Relaxed structures: Zr4RuPd

In Zr4RuPd, every Pd atom was replaced by Cu or Rh. Each began in the structure of Zr4RuPd, and the atoms and the lattice relaxed within its symmetry.

Zr4RuPd (P4/mmm), relaxed in revTPSS (VASP):
{"group": "P4/mmm", "cell": {"a": 3.281, "c": 10.661}, "sites": [["Pd", "1d", 0.5, 0.5, 0.5], ["Ru", "1a", 0, 0, 0], ["Zr", "2g", 0, 0, 0.3408], ["Zr", "2h", 0.5, 0.5, 0.1504]]}

Zr4RuPd (P4/mmm), relaxed in WC (SIESTA):
{"group": "P4/mmm", "cell": {"a": 3.277, "c": 10.63}, "sites": [["Pd", "1d", 0.5, 0.5, 0.5], ["Ru", "1a", 0, 0, 0], ["Zr", "2g", 0, 0, 0.341], ["Zr", "2h", 0.5, 0.5, 0.1507]]}

Zr4RuCu (P4/mmm), relaxed in PBEsol (our DFT code):
{"group": "P4/mmm", "cell": {"a": 3.223, "c": 10.786}, "sites": [["Cu", "1d", 0.5, 0.5, 0.5], ["Ru", "1a", 0, 0, 0], ["Zr", "2g", 0, 0, 0.3428], ["Zr", "2h", 0.5, 0.5, 0.1498]]}

Zr4RuCu (P4/mmm), relaxed in revTPSS (VASP):
{"group": "P4/mmm", "cell": {"a": 3.233, "c": 10.823}, "sites": [["Cu", "1d", 0.5, 0.5, 0.5], ["Ru", "1a", 0, 0, 0], ["Zr", "2g", 0, 0, 0.3431], ["Zr", "2h", 0.5, 0.5, 0.1497]]}

Zr4RuRh (P4/mmm), relaxed in revTPSS (VASP):
{"group": "P4/mmm", "cell": {"a": 3.281, "c": 10.458}, "sites": [["Rh", "1d", 0.5, 0.5, 0.5], ["Ru", "1a", 0, 0, 0], ["Zr", "2g", 0, 0, 0.3453], ["Zr", "2h", 0.5, 0.5, 0.1529]]}
